Relaxed point defects in Cd4TeSe3 (Pmm2)

Each is one defect in a periodic cell, named by the atoms that it adds and removes. Nearby atoms may have rearranged, and its site needn't be the most stable one. Unless it was free, the lattice is the bulk crystal's, which may come from another functional.

Ag in place of one Cd atom (AgCd47Se36Te12, charge -1), relaxed in r2SCAN+rVV10:
96
Lattice="0 8.7857 -12.3738 0 -8.7857 -12.3738 -13.1736 8.7857 0" pbc="T T T"
Se -6.587 4.391 -23.07
Cd -2.203 2.246 -21.487
Cd -6.587 2.288 -21.467
Cd -10.973 6.537 -21.487
Cd -6.588 6.495 -21.468
Se -0.002 -2.276 -19.977
Se -4.398 2.275 -19.967
Se -0.001 2.275 -19.976
Se -8.777 6.509 -19.969
Cd -4.392 -0.001 -18.609
Cd -0.001 -0.001 -18.621
Cd -8.783 8.785 -18.61
Cd -0.002 -4.384 -18.368
Cd -8.778 4.393 -18.369
Cd -4.396 4.391 -18.368
Cd -0.001 4.382 -18.367
Te -6.584 -0.002 -16.873
Te -2.195 -0.001 -16.88
Se -10.973 4.394 -16.891
Se -6.588 4.392 -16.873
Se -2.203 4.391 -16.889
Te -10.98 8.784 -16.88
Te -6.592 8.785 -16.874
Cd -6.599 -2.295 -15.266
Cd -2.194 -2.299 -15.28
Cd -11.021 2.309 -15.257
Cd -6.598 2.292 -15.267
Cd -2.194 2.298 -15.28
Cd -10.982 6.485 -15.281
Cd -6.577 6.491 -15.267
Cd -2.153 6.476 -15.253
Cd -10.982 11.082 -15.279
Cd -6.577 11.078 -15.266
Se 0 -6.502 -13.774
Se -4.391 -2.276 -13.781
Se -0.001 -2.265 -13.782
Se -8.793 2.261 -13.784
Se -4.391 2.275 -13.782
Se -0.001 2.263 -13.781
Se -8.785 6.509 -13.783
Se -4.383 6.522 -13.783
Se -0.002 6.503 -13.768
Se -8.785 11.059 -13.781
Cd -8.851 0 -12.374
Cd -4.395 -0.001 -12.415
Cd -0.001 -0.002 -12.417
Cd -8.78 8.783 -12.415
Cd -4.325 8.785 -12.374
Cd -4.381 -4.406 -12.178
Cd 0 -4.413 -12.196
Cd -8.795 4.378 -12.18
Cd -4.381 4.405 -12.179
Cd -0.002 4.411 -12.194
Cd -8.794 13.189 -12.177
Se -2.192 -4.399 -10.684
Te -11.067 -0.001 -10.72
Te -6.595 -0.001 -10.7
Te -2.197 -0.002 -10.684
Se -10.983 4.387 -10.684
Se -6.588 4.392 -10.698
Se -2.194 4.396 -10.683
Te -10.978 8.784 -10.685
Te -6.581 8.783 -10.7
Te -2.109 8.786 -10.722
Se -10.983 13.182 -10.684
Cd -2.195 -2.305 -9.089
Cd -10.972 2.247 -9.113
Cd -6.589 2.29 -9.094
Cd -2.195 2.301 -9.088
Cd -10.98 6.481 -9.089
Cd -6.588 6.494 -9.094
Cd -2.204 6.539 -9.115
Cd -10.98 11.087 -9.088
Se -4.394 -2.268 -7.594
Se -0.001 -2.269 -7.588
Se -8.777 2.275 -7.594
Se -4.394 2.267 -7.594
Se -0.001 2.265 -7.587
Se -8.782 6.516 -7.593
Se -4.399 6.51 -7.594
Se -8.781 11.051 -7.593
Cd -4.379 -0.001 -6.214
Cd 0 -0.002 -6.202
Cd -8.798 8.783 -6.212
Cd -8.78 4.39 -5.993
Cd -4.397 4.394 -5.994
Te -2.196 -0.001 -4.479
Se -10.973 4.389 -4.514
Se -6.588 4.392 -4.498
Se -2.203 4.394 -4.515
Te -10.981 8.781 -4.476
Cd -2.155 2.309 -2.879
Cd -11.022 6.471 -2.875
Se -4.383 2.262 -1.408
Se -8.792 6.52 -1.407
Ag 0.001 0.004 -0.124

Bi in place of one Te atom (BiCd24Se18Te5, charge +1, atomic moments summing to 1.3 μB), relaxed in r2SCAN+rVV10:
48
Lattice="0 8.7857 -6.1869 0 8.7857 6.1869 13.1736 0 0" pbc="T T T"
Bi 2.196 8.836 -4.493
Te 6.505 8.789 -4.512
Te 11.048 8.804 -4.512
Cd 6.622 6.491 -2.911
Cd 10.96 6.501 -2.918
Cd 6.572 11.1 -2.915
Cd 10.968 11.115 -2.91
Cd 2.165 11.127 -2.782
Cd 2.207 6.303 -2.747
Se 0.007 15.239 -1.457
Se 4.413 15.213 -1.486
Se 0.021 2.303 -1.431
Se 4.376 2.273 -1.41
Se 8.782 2.257 -1.388
Se 4.427 6.544 -1.396
Se 8.792 6.543 -1.408
Se 13.152 6.558 -1.406
Se 4.41 11.079 -1.387
Se 8.771 11.056 -1.438
Se 13.12 11.098 -1.366
Se 8.789 15.301 -1.379
Cd 4.406 8.82 -0.016
Cd 8.787 8.809 -0.035
Cd 13.162 8.828 -0.015
Cd 4.401 4.391 0.204
Cd 8.791 4.405 0.167
Cd 13.169 4.412 0.197
Cd 4.437 13.18 0.219
Cd 8.775 13.154 0.187
Cd 13.128 13.196 0.241
Se 2.194 4.346 1.66
Se 6.604 4.391 1.651
Se 10.974 4.407 1.658
Te 2.197 8.78 1.679
Te 6.601 8.788 1.693
Te 10.97 8.783 1.698
Se 2.2 13.2 1.653
Se 6.606 13.169 1.708
Se 10.947 13.177 1.707
Cd 2.203 6.463 3.236
Cd 6.643 6.478 3.254
Cd 10.95 6.484 3.277
Cd 2.211 11.079 3.251
Cd 6.6 11.065 3.299
Cd 10.954 11.069 3.289
Cd 13.088 8.752 5.949
Cd 4.428 8.701 5.969
Cd 8.773 8.782 6.175

Bi in place of one Te atom (BiCd24Se18Te5, charge +3), loosely relaxed in r2SCAN+rVV10:
48
Lattice="0 8.7857 -6.1869 0 8.7857 6.1869 13.1736 0 0" pbc="T T T"
Te 11.298 8.549 -4.514
Te 6.715 8.794 -4.451
Bi 0.997 9.227 -4.091
Cd 6.531 6.476 -2.875
Cd 2.008 6.719 -2.912
Cd 10.899 10.937 -2.902
Cd 6.687 11.147 -2.938
Cd 10.928 6.261 -2.712
Cd 2.498 11.817 -2.417
Se 0.229 10.582 -1.786
Se 0.075 15.131 -1.575
Se 13.159 2.384 -1.527
Se 4.275 6.589 -1.518
Se 4.36 2.336 -1.371
Se 8.838 2.281 -1.409
Se 8.71 6.521 -1.372
Se 8.812 10.968 -1.366
Se 8.818 15.295 -1.402
Se 13.125 6.244 -1.271
Se 4.616 11.036 -1.284
Se 4.384 15.312 -1.336
Cd 0.014 8.523 0.009
Cd 4.446 8.707 0.012
Cd 4.451 4.525 0.134
Cd 8.765 8.735 0.057
Cd 8.757 13.147 0.124
Cd 8.753 4.391 0.194
Cd 4.542 13.2 0.28
Cd 13.158 4.198 0.425
Cd 0.056 13.567 0.51
Te 2.209 8.913 1.642
Se 10.953 13.165 1.597
Se 10.91 4.231 1.729
Se 6.575 4.438 1.677
Se 2.28 4.462 1.678
Te 11.013 8.735 1.705
Se 6.689 13.181 1.741
Se 2.311 13.319 1.706
Te 6.583 8.791 1.766
Cd 10.923 6.38 3.201
Cd 2.343 6.652 3.177
Cd 10.937 11.089 3.172
Cd 2.236 11.173 3.242
Cd 6.594 6.487 3.315
Cd 6.595 11.094 3.327
Cd 12.707 8.759 5.291
Cd 4.856 8.841 5.9
Cd 8.803 8.793 6.045

Bi in place of one Te atom (BiCd24Se18Te5, charge +2, atomic moments summing to 0.7 μB), relaxed in r2SCAN+rVV10:
48
Lattice="0 8.7857 -6.1869 0 8.7857 6.1869 13.1736 0 0" pbc="T T T"
Te 5.968 8.828 -4.459
Te 11.008 8.79 -4.508
Bi 2.957 8.773 -4.393
Cd 10.955 6.459 -2.929
Cd 10.983 11.125 -2.926
Cd 6.542 6.54 -2.827
Cd 6.54 11.092 -2.815
Cd 2.283 11.072 -2.665
Cd 2.227 6.292 -2.597
Se 4.379 2.412 -1.56
Se 4.415 15.111 -1.597
Se 0.03 2.327 -1.43
Se 8.747 2.302 -1.38
Se 8.778 6.578 -1.437
Se 13.121 6.561 -1.386
Se 8.792 11.035 -1.449
Se 13.156 11.042 -1.405
Se 0.034 15.245 -1.433
Se 8.761 15.276 -1.382
Se 4.423 6.507 -1.231
Se 4.454 11.14 -1.204
Cd 8.809 8.811 -0.023
Cd 13.142 8.815 0.018
Cd 4.397 8.831 0.069
Cd 13.148 4.421 0.218
Cd 8.796 4.462 0.165
Cd 8.79 13.125 0.182
Cd 13.125 13.152 0.207
Cd 4.406 4.324 0.302
Cd 4.432 13.285 0.332
Se 2.166 4.201 1.676
Se 6.638 4.312 1.667
Se 10.962 4.42 1.669
Te 2.167 8.761 1.723
Te 6.632 8.794 1.71
Te 10.965 8.789 1.737
Se 10.957 13.156 1.685
Se 2.158 13.318 1.665
Se 6.647 13.286 1.715
Cd 2.17 6.368 3.166
Cd 6.662 6.444 3.185
Cd 2.162 11.142 3.164
Cd 6.632 11.13 3.208
Cd 10.963 6.481 3.298
Cd 10.951 11.086 3.307
Cd 4.272 8.746 5.38
Cd 12.924 8.782 5.836
Cd 8.906 8.788 5.997

Bi in place of one Te atom (BiCd48Se36Te11, charge -1), relaxed in r2SCAN+rVV10:
96
Lattice="0 8.7857 -12.3738 0 -8.7857 -12.3738 -13.1736 8.7857 0" pbc="T T T"
Se -6.593 4.402 -23.068
Cd -6.592 2.305 -21.466
Cd -2.183 2.281 -21.465
Cd -10.981 6.524 -21.479
Cd -6.602 6.512 -21.468
Se -4.395 2.272 -19.977
Se -0.017 -2.294 -19.945
Se -0.015 2.298 -19.943
Se -8.769 6.493 -19.946
Cd -4.387 0.003 -18.606
Cd -13.172 8.787 -18.627
Cd -8.784 8.787 -18.626
Cd -0.01 -4.395 -18.351
Cd -8.774 4.392 -18.352
Cd -4.392 4.397 -18.384
Cd -0.009 4.399 -18.35
Te -6.578 0.004 -16.876
Te -2.191 0.001 -16.878
Se -10.979 4.389 -16.878
Se -6.569 4.403 -16.883
Se -2.215 4.39 -16.884
Te -10.978 8.788 -16.886
Te -6.593 8.789 -16.876
Cd -6.574 -2.298 -15.28
Cd -2.191 -2.293 -15.277
Cd -10.981 2.301 -15.255
Cd -6.571 2.309 -15.284
Cd -2.19 2.296 -15.279
Cd -10.979 6.493 -15.284
Cd -6.595 6.494 -15.276
Cd -2.212 6.484 -15.285
Cd -10.978 11.083 -15.284
Cd -6.594 11.084 -15.276
Se -0.031 -6.496 -13.809
Se -4.379 -2.27 -13.779
Se -8.754 2.296 -13.812
Se -4.378 2.276 -13.781
Se -13.171 6.512 -13.782
Se -8.788 6.517 -13.781
Se -4.405 6.515 -13.78
Se -0.031 6.5 -13.81
Se -13.171 11.061 -13.783
Se -8.787 11.066 -13.781
Cd -13.134 0.001 -12.404
Cd -8.83 0.014 -12.403
Cd -4.373 0.004 -12.409
Cd -13.163 8.787 -12.424
Cd -8.792 8.792 -12.423
Cd -4.411 8.788 -12.41
Cd -4.391 -4.39 -12.172
Cd -13.158 4.38 -12.177
Cd -8.8 4.385 -12.178
Cd -4.392 4.396 -12.172
Cd -13.16 13.195 -12.18
Cd -8.799 13.201 -12.179
Se -2.191 -4.397 -10.693
Bi -10.981 0.001 -10.684
Te -6.567 0.004 -10.701
Te -2.17 0.002 -10.685
Se -10.979 4.416 -10.681
Se -6.593 4.39 -10.693
Se -2.191 4.401 -10.694
Te -10.978 8.786 -10.689
Te -6.611 8.789 -10.684
Te -2.222 8.788 -10.699
Se -10.98 13.155 -10.684
Cd -2.192 -2.299 -9.092
Cd -10.975 2.26 -9.1
Cd -6.598 2.282 -9.091
Cd -2.191 2.304 -9.092
Cd -10.979 6.496 -9.09
Cd -6.593 6.487 -9.091
Cd -2.185 6.509 -9.092
Cd -10.978 11.076 -9.09
Se -4.39 -2.266 -7.605
Se -0.001 -2.267 -7.588
Se -8.765 2.299 -7.567
Se -4.388 2.273 -7.602
Se 0 2.27 -7.588
Se -8.784 6.52 -7.587
Se -4.396 6.518 -7.602
Se -8.783 11.057 -7.588
Cd -4.398 0.002 -6.231
Cd -13.172 8.787 -6.222
Cd -8.783 8.789 -6.221
Cd -8.774 4.401 -5.975
Cd -4.393 4.396 -6.007
Te -2.204 0.002 -4.505
Se -10.978 4.404 -4.501
Se -6.569 4.393 -4.505
Se -2.215 4.399 -4.508
Te -10.978 8.789 -4.492
Cd -2.211 2.305 -2.91
Cd -10.978 6.492 -2.878
Se -4.404 2.276 -1.406
Se -8.755 6.508 -1.432

Bi in place of one Te atom (BiCd48Se36Te11, atomic moments summing to 0.7 μB), relaxed in r2SCAN+rVV10:
96
Lattice="0 8.7857 -12.3738 0 -8.7857 -12.3738 -13.1736 8.7857 0" pbc="T T T"
Se -6.592 4.401 -23.09
Cd -6.596 2.297 -21.498
Cd -2.163 2.29 -21.486
Cd -10.977 6.446 -21.47
Cd -6.625 6.504 -21.492
Se -0.003 -2.3 -19.956
Se -4.382 2.261 -20.026
Se -0.005 2.305 -19.953
Se -8.781 6.486 -19.957
Cd -4.384 0.004 -18.633
Cd -13.166 8.787 -18.644
Cd -8.788 8.788 -18.646
Cd -0.026 -4.413 -18.364
Cd -8.754 4.374 -18.363
Cd -4.392 4.397 -18.445
Cd -0.025 4.419 -18.362
Te -6.577 0.001 -16.896
Te -2.194 0.003 -16.906
Se -10.978 4.418 -16.923
Se -6.55 4.405 -16.899
Se -2.233 4.385 -16.903
Te -10.976 8.789 -16.909
Te -6.592 8.785 -16.904
Cd -6.545 -2.308 -15.321
Cd -2.211 -2.282 -15.294
Cd -10.978 2.334 -15.335
Cd -6.546 2.305 -15.311
Cd -2.207 2.287 -15.293
Cd -10.978 6.502 -15.303
Cd -6.576 6.503 -15.29
Cd -2.238 6.483 -15.314
Cd -10.979 11.074 -15.301
Cd -6.575 11.068 -15.29
Se -0.01 -6.451 -13.861
Se -8.776 2.329 -13.857
Se -0.01 6.461 -13.858
Se -4.399 -2.255 -13.773
Se -0.009 -2.265 -13.815
Se -4.395 2.257 -13.77
Se -0.008 2.277 -13.811
Se -8.778 6.514 -13.811
Se -4.386 6.535 -13.769
Se -8.777 11.056 -13.812
Cd -8.937 -0.003 -12.656
Cd -4.531 0 -12.381
Cd -0.049 0.005 -12.446
Cd -8.738 8.785 -12.445
Cd -4.253 8.789 -12.375
Cd -4.391 -4.391 -12.194
Cd -13.164 4.412 -12.19
Cd -8.796 4.405 -12.186
Cd -4.39 4.396 -12.194
Cd -13.163 13.173 -12.185
Cd -8.796 13.166 -12.187
Te -10.98 8.786 -10.753
Se -2.191 -4.397 -10.716
Te -6.804 0 -10.741
Te -2.265 -0.001 -10.727
Se -10.98 4.443 -10.706
Se -6.591 4.387 -10.717
Se -2.192 4.402 -10.713
Te -6.524 8.791 -10.726
Te -1.976 8.791 -10.732
Se -10.979 13.13 -10.705
Bi -10.98 0.003 -10.634
Cd -2.193 -2.292 -9.125
Cd -10.984 2.343 -9.094
Cd -6.628 2.284 -9.119
Cd -2.195 2.292 -9.128
Cd -10.977 6.53 -9.101
Cd -6.591 6.495 -9.129
Cd -2.158 6.504 -9.114
Cd -10.982 11.042 -9.101
Se -4.408 -2.254 -7.655
Se -4.409 2.256 -7.658
Se -4.379 6.533 -7.654
Se -0.008 -2.259 -7.614
Se -8.782 2.303 -7.584
Se -0.013 2.264 -7.615
Se -8.773 6.524 -7.615
Se -8.779 11.05 -7.613
Cd -4.403 0.002 -6.261
Cd -0.002 0.002 -6.242
Cd -8.779 8.786 -6.245
Cd -4.39 4.393 -6.077
Cd -8.756 4.413 -5.991
Te -2.209 0.001 -4.525
Se -10.977 4.373 -4.548
Se -6.548 4.377 -4.532
Se -2.233 4.406 -4.531
Te -10.976 8.788 -4.512
Cd -10.98 6.457 -2.96
Cd -2.238 2.307 -2.944
Se -8.774 6.454 -1.488
Se -4.385 2.257 -1.397
Cd -13.024 8.793 -0.278

C in place of one Te atom (CCd24Se18Te5, atomic moments summing to 1.2 μB), loosely relaxed in r2SCAN+rVV10:
48
Lattice="0 8.7857 -6.1869 0 8.7857 6.1869 13.1736 0 0" pbc="T T T"
Cd 4.001 8.64 -5.865
Cd 0.371 8.854 -5.879
C 2.196 8.834 -4.472
Te 6.509 8.773 -4.529
Te 11.052 8.8 -4.524
Cd 2.282 6.853 -3.351
Cd 2.1 10.725 -3.304
Cd 6.581 6.465 -2.912
Cd 11.028 6.486 -2.915
Cd 6.531 11.088 -2.921
Cd 10.999 11.115 -2.915
Se 0.158 6.603 -1.582
Se 4.249 10.987 -1.564
Se 4.302 6.551 -1.534
Se 0.078 11.045 -1.506
Se 8.765 11.063 -1.451
Se 8.778 2.298 -1.381
Se 8.803 6.514 -1.433
Se 8.793 15.265 -1.377
Se 0.053 2.222 -1.308
Se 4.351 15.324 -1.326
Se 0.072 15.418 -1.269
Se 4.313 2.12 -1.246
Cd 0.023 8.799 -0.081
Cd 4.363 8.783 -0.082
Cd 8.78 8.793 -0.043
Cd 4.322 4.417 0.121
Cd 0.071 4.495 0.097
Cd 0.053 13.149 0.14
Cd 4.335 13.075 0.112
Cd 8.795 4.434 0.255
Cd 8.77 13.126 0.258
Se 2.185 4.357 1.697
Se 6.533 4.436 1.665
Se 11.053 4.468 1.674
Te 2.194 8.787 1.698
Te 6.558 8.786 1.677
Te 11.001 8.781 1.675
Se 6.52 13.103 1.694
Se 11.024 13.131 1.687
Se 2.205 13.214 1.7
Cd 2.188 6.461 3.307
Cd 6.557 6.512 3.332
Cd 11.015 11.045 3.339
Cd 2.211 11.103 3.316
Cd 11.05 6.53 3.366
Cd 6.509 11.028 3.379
Cd 8.782 8.781 6.13

C in place of one Te atom (CCd24Se18Te5, charge -1, atomic moments summing to 0.6 μB), relaxed in r2SCAN+rVV10:
48
Lattice="0 8.7857 -6.1869 0 8.7857 6.1869 13.1736 0 0" pbc="T T T"
Cd 8.783 8.779 -6.178
Cd 3.865 8.599 -5.954
Cd 0.53 8.937 -5.968
Te 6.433 8.764 -4.58
Te 11.133 8.794 -4.587
C 2.187 8.782 -4.475
Cd 2.347 6.977 -3.21
Cd 2.051 10.581 -3.204
Cd 6.574 6.49 -2.922
Cd 11.047 6.518 -2.926
Cd 6.518 11.045 -2.928
Cd 10.999 11.066 -2.931
Se 0.14 6.578 -1.535
Se 4.253 10.986 -1.535
Se 8.76 11.052 -1.459
Se 0.023 2.271 -1.376
Se 8.771 2.28 -1.378
Se 4.359 6.511 -1.443
Se 8.808 6.514 -1.445
Se 0.034 11.049 -1.448
Se 4.352 15.281 -1.373
Se 8.792 15.28 -1.377
Se 4.323 2.131 -1.278
Se 0.06 15.418 -1.283
Cd 0.018 8.781 -0.053
Cd 4.368 8.781 -0.057
Cd 8.778 8.787 -0.048
Cd 0.077 4.479 0.123
Cd 4.31 13.073 0.134
Cd 4.311 4.374 0.167
Cd 8.799 4.423 0.236
Cd 8.764 13.133 0.235
Cd 0.075 13.179 0.167
Se 2.171 4.255 1.737
Se 6.554 4.407 1.673
Se 11.037 4.442 1.684
Te 2.196 8.779 1.726
Te 6.572 8.789 1.689
Te 10.981 8.773 1.688
Se 6.526 13.118 1.687
Se 11.007 13.156 1.675
Se 2.209 13.299 1.742
Cd 2.165 6.401 3.286
Cd 6.564 6.494 3.323
Cd 10.993 11.066 3.317
Cd 2.218 11.151 3.293
Cd 11.054 6.506 3.37
Cd 6.502 11.051 3.378

C in place of one Te atom (CCd48Se36Te11, charge -2), relaxed in r2SCAN+rVV10:
96
Lattice="0 8.7857 -12.3738 0 -8.7857 -12.3738 -13.1736 8.7857 0" pbc="T T T"
Se -6.595 4.41 -23.062
Cd -10.981 7.014 -21.861
Cd -2.147 2.25 -21.456
Cd -6.578 2.309 -21.462
Cd -6.635 6.537 -21.452
Se -13.075 6.54 -20.058
Se -8.884 6.537 -20.06
Se -13.075 11.034 -20.056
Se -4.374 2.277 -19.966
Cd -13.159 8.786 -18.673
Cd -8.803 8.784 -18.676
Cd -4.383 0 -18.593
Cd -13.149 4.462 -18.423
Cd -8.806 4.467 -18.418
Cd -13.148 13.112 -18.421
Cd -4.391 4.394 -18.343
Te -6.587 0 -16.869
Te -2.161 0 -16.886
Se -10.979 4.377 -16.876
Se -6.615 4.38 -16.882
Se -2.165 4.407 -16.885
Te -10.98 8.787 -16.883
Te -6.626 8.787 -16.886
Cd -2.187 -2.302 -15.279
Cd -2.187 2.302 -15.28
Cd -10.978 6.489 -15.283
Cd -6.595 6.486 -15.279
Cd -10.976 11.084 -15.284
Cd -6.594 11.087 -15.278
Cd -6.666 -2.288 -15.228
Cd -10.98 2.303 -15.209
Cd -6.663 2.29 -15.231
Cd -2.12 6.497 -15.234
Se -4.401 -2.278 -13.799
Se -4.4 2.28 -13.799
Se -13.169 6.503 -13.764
Se -8.786 6.505 -13.763
Se -4.382 6.507 -13.799
Se -13.168 11.068 -13.765
Se -8.785 11.069 -13.762
Se -13.152 2.181 -13.697
Se -8.807 2.186 -13.697
Se -13.15 15.388 -13.701
Cd -4.451 0.001 -12.414
Cd -13.17 8.786 -12.404
Cd -8.785 8.787 -12.4
Cd -4.333 8.786 -12.415
Cd -4.392 -4.392 -12.169
Cd -13.125 4.346 -12.174
Cd -8.831 4.35 -12.17
Cd -4.392 4.394 -12.169
Cd -13.125 13.224 -12.174
Cd -8.83 13.226 -12.17
Cd -12.695 -0.007 -12.023
Cd -9.259 0.013 -12.016
Se -2.186 -4.409 -10.693
C -10.979 0.002 -10.717
Te -6.673 0.001 -10.736
Te -2.224 0 -10.696
Se -6.595 4.377 -10.689
Se -2.186 4.411 -10.693
Te -10.978 8.785 -10.657
Te -6.556 8.786 -10.692
Te -2.108 8.787 -10.743
Se -10.98 4.275 -10.632
Se -10.98 13.295 -10.633
Cd -10.979 1.77 -9.48
Cd -2.205 -2.309 -9.093
Cd -6.633 2.249 -9.078
Cd -2.204 2.31 -9.093
Cd -10.975 6.418 -9.115
Cd -6.579 6.477 -9.089
Cd -2.149 6.538 -9.082
Cd -10.975 11.153 -9.115
Se -8.882 2.248 -7.684
Se -4.407 -2.275 -7.592
Se 0 -2.276 -7.6
Se -4.406 2.279 -7.59
Se 0 2.277 -7.6
Se -8.78 6.507 -7.592
Se -4.376 6.51 -7.592
Se -8.78 11.066 -7.593
Cd -4.402 0.002 -6.217
Cd -13.161 8.786 -6.225
Cd -8.795 8.787 -6.22
Cd -8.805 4.321 -6.043
Cd -4.392 4.395 -5.967
Te -2.194 0.001 -4.497
Se -10.977 4.412 -4.5
Se -6.615 4.408 -4.505
Se -2.165 4.38 -4.511
Te -10.98 8.788 -4.479
Cd -2.118 2.291 -2.859
Cd -10.973 6.487 -2.834
Se -4.381 2.28 -1.425
Se -8.805 6.607 -1.317

Sn in place of one Se atom (Cd24Se17SnTe6, charge +2), loosely relaxed in r2SCAN+rVV10:
48
Lattice="0 8.7857 -6.1869 0 8.7857 6.1869 13.1736 0 0" pbc="T T T"
Te 2.161 8.637 -4.451
Te 11.007 8.662 -4.429
Te 6.58 8.819 -4.436
Cd 10.406 11.096 -3.255
Cd 2.683 11.058 -3.218
Cd 6.552 6.485 -2.897
Cd 6.549 11.103 -2.808
Cd 2.158 6.336 -2.638
Cd 10.974 6.344 -2.633
Cd 0.008 9.045 -2.348
Se 13.158 2.18 -1.517
Se 4.328 15.381 -1.485
Se 8.836 15.392 -1.48
Se 8.7 6.575 -1.351
Se 4.393 2.3 -1.327
Se 8.763 2.306 -1.317
Se 4.421 6.568 -1.334
Se 4.374 11.098 -1.287
Se 8.742 11.119 -1.303
Se 13.163 15.158 -1.293
Se 13.154 6.499 -1.182
Cd 8.789 8.815 0.02
Cd 13.16 4.195 0.139
Cd 4.376 8.8 0.056
Sn 0.006 10.299 0.11
Cd 4.421 4.453 0.234
Cd 8.72 4.473 0.228
Cd 4.407 13.333 0.192
Cd 8.754 13.344 0.197
Cd 13.165 13.161 0.514
Te 2.015 8.832 1.572
Te 11.14 8.849 1.552
Se 2.152 4.421 1.663
Se 10.99 4.455 1.652
Te 6.594 8.861 1.732
Se 6.578 13.201 1.683
Se 6.572 4.399 1.763
Se 2.303 13.224 1.776
Se 10.857 13.233 1.778
Cd 2.077 6.498 3.289
Cd 6.582 6.547 3.278
Cd 11.084 6.53 3.284
Cd 2.29 11.048 3.286
Cd 6.581 11.138 3.347
Cd 10.855 11.053 3.28
Cd 4.458 8.792 6.141
Cd 13.163 8.761 6.071
Cd 8.711 8.796 6.152

Sn in place of one Se atom (Cd24Se17SnTe6, charge +4), relaxed in r2SCAN+rVV10:
48
Lattice="0 8.7857 -6.1869 0 8.7857 6.1869 13.1736 0 0" pbc="T T T"
Te 2.166 8.731 -4.493
Te 11.029 8.732 -4.474
Te 6.602 8.88 -4.403
Cd 2.89 11.198 -3.366
Cd 10.282 11.203 -3.372
Cd 6.585 6.482 -3.003
Cd 2.404 6.329 -2.858
Cd 10.76 6.328 -2.848
Cd 6.575 11.169 -2.781
Sn 0.014 9.172 -2.489
Se 0 2.333 -1.477
Se 13.169 6.523 -1.543
Se 0.003 15.349 -1.493
Se 4.362 2.337 -1.359
Se 8.813 2.341 -1.366
Se 8.671 6.549 -1.384
Se 4.492 6.553 -1.393
Se 4.388 11.092 -1.315
Se 8.773 11.097 -1.328
Se 4.458 15.343 -1.348
Se 8.729 15.339 -1.336
Cd 4.494 8.782 -0.053
Cd 8.68 8.79 -0.064
Cd 4.467 4.468 0.197
Cd 8.704 4.462 0.203
Cd 8.721 13.244 0.231
Cd 4.445 13.253 0.223
Cd 0.009 4.218 0.284
Cd 13.17 13.763 0.532
Cd 13.164 8.073 0.628
Se 2.206 4.574 1.638
Se 10.975 4.572 1.627
Se 2.221 13.141 1.65
Se 6.584 4.41 1.745
Te 2.329 8.821 1.703
Te 10.83 8.812 1.713
Te 6.591 8.856 1.744
Se 6.581 13.135 1.715
Se 10.948 13.145 1.653
Cd 6.599 6.542 3.257
Cd 2.224 11.089 3.301
Cd 10.953 11.088 3.296
Cd 2.316 6.581 3.379
Cd 10.865 6.567 3.381
Cd 6.584 11.105 3.374
Cd 0.002 8.853 5.969
Cd 4.612 8.846 6.055
Cd 8.592 8.852 6.05

Sn in place of one Se atom (Cd24Se17SnTe6, charge +1, atomic moments summing to 0.6 μB), relaxed in r2SCAN+rVV10:
48
Lattice="0 8.7857 -6.1869 0 8.7857 6.1869 13.1736 0 0" pbc="T T T"
Te 6.53 8.83 -4.536
Te 11.006 8.831 -4.535
Te 2.179 9.655 -4.458
Cd 10.889 6.546 -2.957
Cd 6.663 6.552 -2.955
Cd 6.56 11.072 -2.881
Cd 11.022 11.084 -2.897
Cd 2.197 6.086 -2.66
Cd 2.223 11.701 -2.226
Se 4.437 6.593 -1.475
Se 13.129 6.624 -1.492
Se 8.795 11.079 -1.451
Se 8.785 2.292 -1.358
Se 8.777 6.513 -1.383
Se 8.779 15.332 -1.418
Se 4.349 15.346 -1.314
Se 0.035 15.367 -1.306
Se 4.509 11.053 -1.176
Se 13.082 11.075 -1.204
Cd 4.678 4.343 -0.093
Cd 12.907 4.38 -0.104
Cd 8.788 8.815 -0.102
Cd 0.061 0.138 -0.035
Cd 4.292 0.109 -0.032
Cd 4.334 8.743 0.112
Cd 0.077 8.778 0.098
Cd 8.782 13.201 0.131
Cd 8.787 4.412 0.251
Cd 4.512 13.267 0.31
Cd 13.055 13.275 0.299
Sn 2.199 3.795 1.246
Te 10.944 8.72 1.649
Se 2.195 13.11 1.637
Se 6.573 4.407 1.723
Se 11.007 4.423 1.712
Te 6.64 8.722 1.661
Se 6.688 13.199 1.732
Se 10.881 13.197 1.725
Te 2.198 8.369 1.833
Cd 2.192 10.883 3.127
Cd 6.719 11.022 3.199
Cd 10.844 11.018 3.188
Cd 2.184 5.882 3.415
Cd 6.536 6.51 3.353
Cd 11.023 6.515 3.355
Se 4.448 11.002 4.545
Se 13.11 11.027 4.542
Cd 8.769 8.794 6.166

Sn in place of one Se atom (Cd24Se17SnTe6, charge +3, atomic moments summing to 0.5 μB), relaxed in r2SCAN+rVV10:
48
Lattice="0 8.7857 -6.1869 0 8.7857 6.1869 13.1736 0 0" pbc="T T T"
Te 2.112 8.742 -4.376
Te 11.023 8.695 -4.372
Te 6.574 8.858 -4.424
Cd 2.918 11.219 -3.252
Cd 10.363 11.246 -3.286
Cd 6.582 6.484 -2.965
Cd 2.281 6.328 -2.801
Cd 10.893 6.295 -2.756
Cd 6.63 11.138 -2.796
Sn 13.151 9.886 -2.635
Se 13.171 15.275 -1.466
Se 13.162 2.21 -1.425
Se 4.343 2.336 -1.386
Se 8.801 2.326 -1.381
Se 0.011 6.211 -1.446
Se 4.458 6.54 -1.405
Se 8.699 6.548 -1.399
Se 4.385 15.377 -1.356
Se 8.79 15.367 -1.355
Se 4.478 11.05 -1.263
Se 8.791 11.055 -1.292
Cd 0.009 8.405 -0.024
Cd 4.448 8.724 0.031
Cd 8.76 8.743 0.025
Cd 4.459 4.461 0.197
Cd 8.678 4.46 0.189
Cd 4.438 13.264 0.206
Cd 8.73 13.252 0.205
Cd 0.022 4.192 0.272
Cd 13.163 13.689 0.567
Se 10.946 4.551 1.597
Te 2.18 8.819 1.62
Te 11.016 8.814 1.631
Se 2.227 4.518 1.661
Se 2.24 13.129 1.665
Se 10.921 13.125 1.677
Se 6.585 13.157 1.702
Se 6.575 4.417 1.77
Te 6.602 8.827 1.753
Cd 6.588 6.542 3.324
Cd 2.25 6.596 3.305
Cd 10.919 6.577 3.299
Cd 2.177 11.045 3.287
Cd 10.965 11.039 3.295
Cd 6.573 11.1 3.348
Cd 13.142 8.754 6.041
Cd 4.516 8.875 6.097
Cd 8.637 8.862 6.101
